Relaxed structures from a DFT study of the reaction O-H* + O-ZrCl3* → (O)2ZrCl2* + HCl (later ligand exchange; following O-H* + ZrCl4 → O-ZrCl3* + HCl; the grafted Zr is bonded to one O and two OH of the surface) on hydroxylated α-Al2O3(0001), with 15.3 bridging OH per nm²

They can include metastable forms and reference structures, such as a clean host or a free molecule. Learned potentials proposed many of the starting structures, and made any amorphous part.

A slab (Al49Cl2H19O84Zr), relaxed in r2SCAN+rVV10 with the first 35 atoms held:
155
Lattice="12.5758 0 0 -6.2879 10.891 0 0 0 22.5" pbc="T T F"
Al 0.001 0 6
Al 8.085 1.556 6
Al 3.594 3.112 6
Al -0.897 4.668 6
Al 7.187 6.224 6
Al 2.696 7.78 6
Al -1.796 9.335 6
O 11.002 0.59 6.137
O 1.299 1.069 6.137
O 3.871 1.453 6.137
O 6.511 2.146 6.137
O 9.383 2.625 6.137
O -0.621 3.009 6.137
O 2.019 3.702 6.137
O 4.892 4.181 6.137
O 7.464 4.565 6.137
O -2.472 5.258 6.137
O 0.401 5.737 6.137
O 2.972 6.121 6.137
O 5.612 6.814 6.137
O -4.091 7.293 6.137
O -1.519 7.677 6.137
O 1.121 8.369 6.137
O 3.994 8.848 6.137
O 6.565 9.233 6.137
O -3.37 9.925 6.137
O -0.498 10.404 6.137
O 2.074 10.789 6.137
Al 5.391 1.038 7.002
Al 0.899 2.594 7.002
Al 8.984 4.149 7.002
Al 4.492 5.705 7.002
Al 0.001 7.261 7.002
Al -4.491 8.817 7.002
Al 3.594 10.373 7.002
Al 2.695 0.518 7.282
Al 10.778 2.072 7.282
Al 6.29 3.629 7.28
Al 1.796 5.186 7.275
Al -2.695 6.745 7.282
Al 5.392 8.3 7.279
Al 0.898 9.858 7.281
O 4.275 0.069 8.282
O 6.786 0.562 8.279
O 9.595 0.934 8.278
O -0.218 1.618 8.284
O 2.294 2.113 8.276
O 5.106 2.491 8.278
O 7.866 3.179 8.282
O 10.38 3.667 8.282
O 0.607 4.044 8.281
O 3.376 4.73 8.278
O 5.894 5.227 8.279
O 8.703 5.598 8.279
O -1.112 6.287 8.287
O 1.398 6.78 8.281
O 4.212 7.158 8.266
O 6.975 7.845 8.277
O -3.088 8.34 8.275
O -0.285 8.712 8.28
O 2.475 9.405 8.275
O 4.991 9.894 8.275
O -4.775 10.268 8.278
Al 3.597 3.101 9.147
Al 7.198 6.228 9.149
Al 2.703 7.794 9.14
Al 8.081 1.555 9.157
Al -0.909 4.659 9.153
Al -1.799 9.339 9.155
Al 6.288 10.879 9.161
Al 5.383 1.041 9.623
Al 0.878 2.567 9.605
Al 8.975 4.147 9.621
Al 4.522 5.71 9.591
Al -0.01 7.273 9.606
Al -4.488 8.823 9.617
Al 3.589 10.379 9.615
O 2.176 3.588 10.444
O 2.992 6.363 10.411
O 8.352 0.126 10.458
O 11.184 0.474 10.466
O 1.109 0.957 10.471
O 3.86 1.691 10.469
O 6.678 2.045 10.478
O 9.187 2.516 10.468
O -0.623 3.221 10.485
O 4.682 4.089 10.472
O 7.46 4.793 10.47
O -2.283 5.143 10.478
O 0.213 5.61 10.474
O 5.807 6.709 10.454
O 8.316 7.186 10.459
O -1.52 7.897 10.467
O 1.31 8.245 10.468
O 3.808 8.746 10.452
O 6.565 9.454 10.463
O -3.179 9.816 10.467
O -0.677 10.295 10.466
Al 1.844 5.22 11.168
Al 2.699 0.52 11.408
Al 10.76 2.046 11.403
Al 6.27 3.647 11.415
Al -2.688 6.744 11.405
Al 5.394 8.296 11.409
Al 0.916 9.856 11.391
Al 12.551 0.003 11.741
Al 8.042 1.587 11.733
Al 3.551 3.166 11.733
Al -0.934 4.63 11.742
Al 7.18 6.257 11.71
Al 2.726 7.803 11.727
Al -1.794 9.354 11.727
O 6.92 0.444 12.602
O 9.577 1.084 12.568
O -0.453 1.517 12.637
O 2.419 2.019 12.591
O 5.074 2.714 12.593
O 7.633 3.108 12.633
O 10.477 3.527 12.606
O 3.031 4.704 12.569
O 6.008 5.166 12.584
O 8.697 5.784 12.597
O -1.28 6.207 12.557
O 1.532 6.635 12.581
H 0.645 7.057 12.598
O 4.229 7.352 12.589
O 6.789 7.776 12.603
O -2.935 8.232 12.604
H 7.523 8.412 12.624
O -0.245 8.861 12.568
O 2.275 9.308 12.609
O 5.113 9.767 12.582
O -4.766 10.44 12.577
O -2.214 10.873 12.624
H 4.819 0.602 12.674
H 0.294 2.131 12.706
H 8.39 3.716 12.684
H 4.468 6.415 12.658
H 3.033 9.914 12.672
O 0.434 4.194 12.866
H -1.711 3.263 13.445
H 7.27 0.186 13.458
H 9.762 1.303 13.48
H 2.71 1.82 13.486
H 5.215 2.91 13.52
H 6.29 4.931 13.471
H 8.748 6.112 13.495
H -1.307 6.233 13.516
H -2.661 8.086 13.511
H -0.084 9.084 13.486
H 5.342 9.426 13.45
H -4.609 10.668 13.493
Zr 1.703 4.932 14.024
Cl 0.365 6.44 15.462
Cl 2.671 3.335 15.593

A slab (Al49Cl2H19O84Zr), relaxed in r2SCAN+rVV10 with the first 35 atoms held:
155
Lattice="12.5758 0 0 -6.2879 10.891 0 0 0 22.5" pbc="T T F"
Al 0.001 0 6
Al 8.085 1.556 6
Al 3.594 3.112 6
Al -0.897 4.668 6
Al 7.187 6.224 6
Al 2.696 7.78 6
Al -1.796 9.335 6
O 11.002 0.59 6.137
O 1.299 1.069 6.137
O 3.871 1.453 6.137
O 6.511 2.146 6.137
O 9.383 2.625 6.137
O -0.621 3.009 6.137
O 2.019 3.702 6.137
O 4.892 4.181 6.137
O 7.464 4.565 6.137
O -2.472 5.258 6.137
O 0.401 5.737 6.137
O 2.972 6.121 6.137
O 5.612 6.814 6.137
O -4.091 7.293 6.137
O -1.519 7.677 6.137
O 1.121 8.369 6.137
O 3.994 8.848 6.137
O 6.565 9.233 6.137
O -3.37 9.925 6.137
O -0.498 10.404 6.137
O 2.074 10.789 6.137
Al 5.391 1.038 7.002
Al 0.899 2.594 7.002
Al 8.984 4.149 7.002
Al 4.492 5.705 7.002
Al 0.001 7.261 7.002
Al -4.491 8.817 7.002
Al 3.594 10.373 7.002
Al 2.695 0.517 7.28
Al 10.778 2.074 7.281
Al 6.291 3.63 7.28
Al 1.796 5.188 7.277
Al -2.695 6.743 7.281
Al 5.391 8.299 7.281
Al 0.899 9.856 7.282
O 4.276 0.067 8.282
O 6.788 0.56 8.28
O 9.597 0.933 8.279
O -0.216 1.62 8.283
O 2.296 2.115 8.276
O 5.108 2.489 8.277
O 7.868 3.176 8.282
O 10.381 3.666 8.275
O 0.613 4.046 8.281
O 3.376 4.732 8.28
O 5.891 5.226 8.278
O 8.7 5.599 8.278
O -1.113 6.29 8.279
O 1.402 6.785 8.28
O 4.209 7.156 8.277
O 6.971 7.844 8.278
O -3.093 8.34 8.276
O -0.283 8.714 8.279
O 2.478 9.403 8.281
O 4.991 9.894 8.278
O -4.775 10.269 8.277
Al 3.599 3.106 9.136
Al -0.909 4.664 9.148
Al 8.087 1.554 9.157
Al 7.193 6.224 9.154
Al 2.7 7.789 9.156
Al -1.799 9.336 9.156
Al 6.288 10.885 9.155
Al 5.392 1.033 9.616
Al 0.886 2.581 9.605
Al 8.977 4.147 9.617
Al 4.508 5.707 9.599
Al -0.007 7.281 9.605
Al -4.493 8.817 9.613
Al 3.591 10.377 9.619
O 2.98 6.349 10.449
O 8.358 0.122 10.466
O 11.187 0.482 10.47
O 1.115 0.963 10.468
O 3.863 1.675 10.46
O 6.689 2.036 10.472
O 9.198 2.519 10.47
O -0.614 3.236 10.472
O 2.196 3.587 10.457
O 4.696 4.075 10.467
O 7.457 4.787 10.465
O -2.281 5.139 10.458
O 0.217 5.639 10.457
O 5.801 6.703 10.46
O 8.299 7.184 10.461
O -1.526 7.902 10.455
O 1.309 8.252 10.474
O 3.807 8.742 10.469
O 6.564 9.458 10.462
O -3.188 9.813 10.467
O -0.683 10.294 10.469
Al 1.799 5.203 11.238
Al 2.693 0.51 11.398
Al 10.781 2.077 11.404
Al 6.29 3.629 11.406
Al -2.698 6.735 11.381
Al 5.398 8.299 11.389
Al 0.902 9.852 11.4
Al 12.553 0.02 11.729
Al 8.061 1.577 11.733
Al 3.578 3.105 11.699
Al -0.901 4.682 11.731
Al 7.166 6.242 11.728
Al -1.818 9.352 11.731
Al 2.677 7.8 11.753
O 6.924 0.444 12.6
O 9.603 1.107 12.574
O -0.423 1.54 12.631
O 2.437 2.021 12.607
O 5.096 2.675 12.582
O 7.655 3.099 12.627
O -2.031 3.565 12.611
O 3.165 4.678 12.572
O 6.015 5.122 12.595
H 3.933 5.288 12.602
O 8.706 5.759 12.56
O -1.319 6.223 12.583
H -0.626 6.904 12.615
O 4.236 7.313 12.555
O 6.768 7.766 12.621
O -2.948 8.22 12.602
O -0.272 8.858 12.561
O 2.271 9.325 12.631
O 5.137 9.777 12.604
O -4.768 10.442 12.57
O -2.224 10.878 12.623
H 4.821 0.596 12.664
H 0.337 2.142 12.678
H 8.4 3.723 12.66
O 0.624 4.27 12.672
O 1.632 6.656 12.687
H 7.526 8.374 12.653
H 3.02 9.943 12.663
H 7.252 0.183 13.464
H 9.769 1.339 13.488
H 2.795 1.775 13.465
H 5.21 2.919 13.502
H -1.676 3.316 13.468
H 6.318 4.875 13.472
H 8.897 5.967 13.474
H 4.415 7.519 13.472
H -2.602 7.951 13.456
H -0.085 9.008 13.488
H 5.496 9.508 13.452
H -4.593 10.663 13.485
Zr 1.518 5.286 14.044
Cl 3.162 4.301 15.583
Cl -0.04 6.164 15.661

A slab (Al49Cl2H19O84Zr), relaxed in r2SCAN+rVV10 with the first 35 atoms held:
155
Lattice="12.5758 0 0 -6.2879 10.891 0 0 0 22.5" pbc="T T F"
Al 0.001 0 6
Al 8.085 1.556 6
Al 3.594 3.112 6
Al -0.897 4.668 6
Al 7.187 6.224 6
Al 2.696 7.78 6
Al -1.796 9.335 6
O 11.002 0.59 6.137
O 1.299 1.069 6.137
O 3.871 1.453 6.137
O 6.511 2.146 6.137
O 9.383 2.625 6.137
O -0.621 3.009 6.137
O 2.019 3.702 6.137
O 4.892 4.181 6.137
O 7.464 4.565 6.137
O -2.472 5.258 6.137
O 0.401 5.737 6.137
O 2.972 6.121 6.137
O 5.612 6.814 6.137
O -4.091 7.293 6.137
O -1.519 7.677 6.137
O 1.121 8.369 6.137
O 3.994 8.848 6.137
O 6.565 9.233 6.137
O -3.37 9.925 6.137
O -0.498 10.404 6.137
O 2.074 10.789 6.137
Al 5.391 1.038 7.002
Al 0.899 2.594 7.002
Al 8.984 4.149 7.002
Al 4.492 5.705 7.002
Al 0.001 7.261 7.002
Al -4.491 8.817 7.002
Al 3.594 10.373 7.002
Al 2.697 0.516 7.279
Al 10.777 2.075 7.281
Al 6.292 3.63 7.281
Al 1.795 5.188 7.276
Al -2.694 6.744 7.282
Al 5.39 8.298 7.281
Al 0.899 9.857 7.283
O 4.276 0.068 8.278
O 6.793 0.565 8.278
O 9.602 0.936 8.279
O -0.213 1.618 8.285
O 2.296 2.11 8.275
O 5.111 2.491 8.276
O 7.872 3.18 8.285
O 10.383 3.67 8.278
O 0.614 4.044 8.282
O 3.374 4.73 8.282
O 5.89 5.223 8.279
O 8.7 5.602 8.282
O -1.115 6.289 8.275
O 1.4 6.784 8.279
O 4.203 7.152 8.279
O 6.969 7.844 8.278
O -3.093 8.34 8.276
O -0.284 8.714 8.278
O 2.478 9.405 8.279
O 4.992 9.892 8.278
O -4.778 10.267 8.278
Al 3.602 3.1 9.134
Al -0.909 4.668 9.146
Al 8.092 1.56 9.165
Al 7.189 6.223 9.152
Al 2.693 7.79 9.155
Al -1.799 9.34 9.164
Al 6.286 10.879 9.151
Al 5.406 1.035 9.615
Al 0.885 2.57 9.601
Al 8.982 4.153 9.625
Al 4.496 5.704 9.604
Al -0.009 7.286 9.606
Al -4.489 8.816 9.607
Al 3.589 10.38 9.616
O 2.202 3.566 10.448
O 0.208 5.643 10.448
O 8.366 0.135 10.462
O 11.196 0.481 10.466
O 1.127 0.95 10.476
O 3.874 1.678 10.454
O 6.696 2.047 10.473
O 9.207 2.528 10.478
O -0.612 3.233 10.47
O 4.691 4.077 10.474
O 7.463 4.795 10.475
O -2.283 5.151 10.476
O 2.959 6.338 10.461
O 5.795 6.701 10.454
O 8.289 7.193 10.47
O -1.523 7.895 10.454
O 1.312 8.254 10.473
O 3.805 8.734 10.45
O 6.566 9.447 10.472
O -3.185 9.809 10.462
O -0.675 10.3 10.456
Al 1.781 5.167 11.22
Al 2.727 0.497 11.367
Al 10.791 2.076 11.414
Al 6.292 3.634 11.41
Al -2.704 6.76 11.403
Al 5.364 8.284 11.378
Al 0.916 9.869 11.416
Al 12.563 0.007 11.717
Al 8.067 1.585 11.748
Al 3.575 3.103 11.702
Al -0.892 4.682 11.726
Al 7.161 6.249 11.721
Al 2.667 7.814 11.753
Al -1.739 9.329 11.75
O 4.211 7.301 12.536
O 6.916 0.464 12.584
O 9.617 1.121 12.578
O -0.393 1.521 12.632
O 2.452 1.986 12.617
O 5.093 2.684 12.584
O 7.654 3.111 12.635
O -1.998 3.561 12.628
O 0.674 4.293 12.605
O 3.138 4.677 12.584
O 6.008 5.13 12.589
H 3.913 5.278 12.623
O 8.684 5.818 12.616
O -1.28 6.247 12.554
O 6.697 7.747 12.641
O -2.86 8.216 12.639
O -0.214 8.954 12.601
O 2.317 9.361 12.597
O 5.125 9.782 12.575
H 3.073 9.97 12.609
O -4.753 10.373 12.602
O -2.213 10.871 12.595
H 4.844 0.571 12.658
H 0.36 2.132 12.674
H 8.392 3.74 12.698
H -0.032 8.014 12.736
H 7.289 8.501 12.72
O 1.6 6.748 12.754
H -3.651 8.752 12.752
H 7.135 0.109 13.45
H 2.884 1.695 13.426
H 9.765 1.336 13.498
H 5.251 2.903 13.503
H -1.652 3.324 13.492
H 6.303 4.902 13.474
H -1.503 6.24 13.49
H 8.774 6.244 13.472
H 4.405 7.426 13.465
H 5.349 9.549 13.477
H -4.633 10.741 13.481
Zr 1.498 5.348 14.03
Cl -0.398 5.533 15.545
Cl 3.344 5.051 15.608

A slab (Al49Cl2H19O84Zr), relaxed in r2SCAN+rVV10 with the first 35 atoms held:
155
Lattice="12.5758 0 0 -6.2879 10.891 0 0 0 22.5" pbc="T T F"
Al 0.001 0 6
Al 8.085 1.556 6
Al 3.594 3.112 6
Al -0.897 4.668 6
Al 7.187 6.224 6
Al 2.696 7.78 6
Al -1.796 9.335 6
O 11.002 0.59 6.137
O 1.299 1.069 6.137
O 3.871 1.453 6.137
O 6.511 2.146 6.137
O 9.383 2.625 6.137
O -0.621 3.009 6.137
O 2.019 3.702 6.137
O 4.892 4.181 6.137
O 7.464 4.565 6.137
O -2.472 5.258 6.137
O 0.401 5.737 6.137
O 2.972 6.121 6.137
O 5.612 6.814 6.137
O -4.091 7.293 6.137
O -1.519 7.677 6.137
O 1.121 8.369 6.137
O 3.994 8.848 6.137
O 6.565 9.233 6.137
O -3.37 9.925 6.137
O -0.498 10.404 6.137
O 2.074 10.788 6.137
Al 5.39 1.038 7.002
Al 0.899 2.594 7.002
Al 8.984 4.149 7.002
Al 4.492 5.705 7.002
Al 0.001 7.261 7.002
Al -4.49 8.817 7.002
Al 3.594 10.373 7.002
Al 2.698 0.518 7.279
Al 10.78 2.074 7.28
Al 6.288 3.631 7.281
Al 1.797 5.189 7.281
Al -2.695 6.744 7.279
Al 5.389 8.297 7.284
Al 0.9 9.853 7.282
O 4.279 0.064 8.275
O 6.794 0.56 8.277
O 9.605 0.935 8.283
O -0.216 1.619 8.284
O 2.294 2.112 8.276
O 5.107 2.488 8.276
O 7.869 3.178 8.28
O 10.381 3.672 8.277
O 0.611 4.043 8.276
O 3.377 4.732 8.276
O 5.889 5.224 8.28
O 8.695 5.601 8.28
O -1.119 6.291 8.273
O 1.399 6.781 8.28
O 4.207 7.156 8.281
O 6.971 7.846 8.281
O -3.092 8.335 8.276
O -0.285 8.71 8.276
O 2.484 9.403 8.281
O 4.995 9.9 8.287
O -4.772 10.267 8.279
Al 8.088 1.556 9.149
Al 3.591 3.112 9.136
Al -0.9 4.673 9.134
Al -1.795 9.334 9.149
Al -6.278 10.889 9.148
Al 7.182 6.224 9.153
Al 2.697 7.779 9.163
Al 5.397 1.032 9.61
Al 0.901 2.592 9.614
Al 8.971 4.157 9.608
Al 4.485 5.7 9.622
Al 0 7.27 9.613
Al -4.487 8.813 9.612
Al 3.599 10.371 9.618
O 3.867 1.66 10.445
O 8.377 0.13 10.468
O 11.193 0.488 10.507
O 1.108 0.955 10.475
O 6.698 2.034 10.467
O 9.197 2.525 10.458
O -0.63 3.214 10.461
O 2.198 3.599 10.455
O 4.702 4.065 10.471
O 7.46 4.788 10.474
O -2.301 5.149 10.468
O 0.189 5.629 10.451
O 2.975 6.332 10.474
O 5.795 6.7 10.465
O 8.298 7.187 10.471
O -1.518 7.888 10.471
O 1.313 8.27 10.452
O 3.815 8.743 10.47
O 6.564 9.451 10.463
O -3.174 9.804 10.456
O -0.668 10.292 10.455
Al 2.716 0.497 11.402
Al 10.762 2.088 11.365
Al 6.289 3.625 11.416
Al 1.771 5.214 11.397
Al -2.705 6.745 11.397
Al 5.383 8.289 11.402
Al 0.92 9.857 11.391
Al 8.067 1.576 11.718
Al 3.601 3.073 11.677
Al -0.922 4.671 11.687
Al 7.143 6.232 11.721
Al 2.677 7.789 11.748
Al -1.783 9.343 11.716
Al -6.266 10.881 11.711
O 6.955 0.449 12.606
O 9.623 1.142 12.613
O 2.457 1.96 12.584
O 5.117 2.642 12.558
O 7.674 3.095 12.626
O -2.033 3.541 12.589
O 0.574 4.3 12.6
O 6.022 5.104 12.613
O 8.676 5.798 12.625
O -1.306 6.195 12.606
O 1.581 6.653 12.593
O 4.221 7.323 12.566
O 6.766 7.764 12.624
O -2.928 8.227 12.613
H 7.514 8.386 12.631
O -0.242 8.883 12.572
O 2.285 9.328 12.619
O 5.167 9.796 12.63
O -4.738 10.396 12.559
O -2.21 10.85 12.609
H 4.793 0.609 12.695
O -0.289 1.538 12.704
H 8.413 3.724 12.663
O 3.045 4.501 12.662
H 0.67 6.956 12.715
H 3.045 9.929 12.674
H 3.715 5.118 12.989
H 5.544 9.463 13.449
H 7.323 0.179 13.451
H 11.768 1.306 13.487
H 9.617 1.549 13.484
H 5.184 2.816 13.498
H -1.747 3.357 13.496
H 6.379 4.828 13.461
H -1.611 5.963 13.485
H 8.661 6.23 13.482
H 4.34 7.502 13.498
H -2.546 8.042 13.472
H -0.097 9.172 13.473
H -4.452 10.595 13.451
Zr 1.328 2.99 13.759
Cl -0.601 2.635 15.373
Cl 2.839 3.405 15.622

A slab (Al49Cl2H19O84Zr), relaxed in r2SCAN+rVV10 with the first 35 atoms held:
155
Lattice="12.5758 0 0 -6.2879 10.891 0 0 0 22.5" pbc="T T F"
Al 0.001 0 6
Al 8.085 1.556 6
Al 3.594 3.112 6
Al -0.897 4.668 6
Al 7.187 6.224 6
Al 2.696 7.78 6
Al -1.796 9.335 6
O 11.002 0.59 6.137
O 1.299 1.069 6.137
O 3.871 1.453 6.137
O 6.511 2.146 6.137
O 9.383 2.625 6.137
O -0.621 3.009 6.137
O 2.019 3.702 6.137
O 4.892 4.181 6.137
O 7.464 4.565 6.137
O -2.472 5.258 6.137
O 0.401 5.737 6.137
O 2.972 6.121 6.137
O 5.612 6.814 6.137
O -4.091 7.293 6.137
O -1.519 7.677 6.137
O 1.121 8.369 6.137
O 3.994 8.848 6.137
O 6.565 9.233 6.137
O -3.37 9.925 6.137
O -0.498 10.404 6.137
O 2.074 10.788 6.137
Al 5.39 1.038 7.002
Al 0.899 2.594 7.002
Al 8.984 4.149 7.002
Al 4.492 5.705 7.002
Al 0.001 7.261 7.002
Al -4.49 8.817 7.002
Al 3.594 10.373 7.002
Al 2.696 0.517 7.28
Al 10.779 2.074 7.281
Al 6.291 3.631 7.281
Al 1.796 5.19 7.278
Al -2.694 6.743 7.282
Al 5.39 8.298 7.282
Al 0.899 9.854 7.282
O 4.274 0.068 8.283
O 6.788 0.56 8.277
O 9.598 0.934 8.275
O -0.211 1.621 8.281
O 2.299 2.116 8.275
O 5.104 2.486 8.279
O 7.869 3.179 8.281
O 10.383 3.671 8.28
O 0.615 4.046 8.279
O 3.377 4.735 8.273
O 5.893 5.226 8.278
O 8.702 5.6 8.282
O -1.117 6.289 8.281
O 1.397 6.781 8.28
O 4.208 7.155 8.279
O 6.973 7.845 8.282
O -3.091 8.339 8.28
O -0.288 8.712 8.278
O 2.481 9.4 8.279
O 4.995 9.89 8.275
O -4.774 10.269 8.281
Al 3.592 3.118 9.124
Al -0.902 4.669 9.15
Al 6.288 10.887 9.149
Al 8.088 1.554 9.153
Al 7.191 6.224 9.153
Al 2.696 7.778 9.159
Al -1.798 9.337 9.156
Al 5.393 1.034 9.614
Al 0.903 2.591 9.605
Al 8.982 4.152 9.616
Al 4.496 5.708 9.611
Al -0.006 7.273 9.612
Al -4.488 8.816 9.618
Al 3.59 10.365 9.611
O 8.364 0.126 10.459
O 11.186 0.467 10.45
O 1.125 0.97 10.476
O 3.854 1.664 10.47
O 6.696 2.037 10.468
O 9.199 2.521 10.464
O -0.618 3.223 10.461
O 2.208 3.6 10.461
O 4.714 4.067 10.453
O 7.468 4.792 10.472
O -2.288 5.138 10.487
O 0.194 5.631 10.463
O 2.977 6.337 10.459
O 5.801 6.703 10.464
O 8.307 7.185 10.474
O -1.519 7.892 10.478
O 1.307 8.268 10.455
O 3.811 8.736 10.468
O 6.569 9.452 10.472
O -3.186 9.81 10.475
O -0.679 10.296 10.46
Al 2.696 0.507 11.424
Al 10.765 2.059 11.378
Al 6.308 3.632 11.41
Al 1.773 5.225 11.355
Al -2.69 6.736 11.406
Al 5.385 8.287 11.406
Al 0.911 9.861 11.391
Al 8.065 1.579 11.73
Al 3.627 3.089 11.651
Al -0.882 4.646 11.724
Al 7.159 6.24 11.72
Al 2.674 7.797 11.744
Al -1.798 9.355 11.726
Al 6.264 10.884 11.712
H 0.309 2.138 12.407
O 6.939 0.452 12.604
O 9.608 1.1 12.567
O -0.424 1.532 12.571
O 5.129 2.662 12.553
O 7.674 3.102 12.626
O -2.002 3.538 12.636
O 0.655 4.256 12.633
O 3.16 4.621 12.595
O 6.017 5.118 12.593
O 8.687 5.793 12.624
O -1.281 6.185 12.621
O 1.579 6.648 12.593
O 4.214 7.301 12.565
O 6.767 7.763 12.629
O -2.933 8.226 12.614
O -0.255 8.892 12.576
O 2.278 9.329 12.617
O 5.138 9.773 12.607
O -4.769 10.485 12.596
O -2.226 10.877 12.613
H 4.788 0.625 12.692
O 2.474 2.096 12.733
H 8.422 3.717 12.689
H 0.665 6.955 12.697
H 7.513 8.385 12.658
H 3.032 9.941 12.654
H 3.878 5.256 12.785
H 7.305 0.19 13.452
H 9.777 1.354 13.475
H 5.207 2.86 13.489
H -1.598 3.229 13.456
H 6.303 4.865 13.474
H -1.609 5.948 13.491
H 8.674 6.193 13.495
H 4.335 7.501 13.494
H -2.579 8.058 13.489
H -0.102 9.179 13.477
H 5.49 9.517 13.463
H -4.604 10.806 13.484
Zr 1.84 3.448 13.964
Cl 3.642 4.021 15.526
Cl 0.159 2.74 15.559
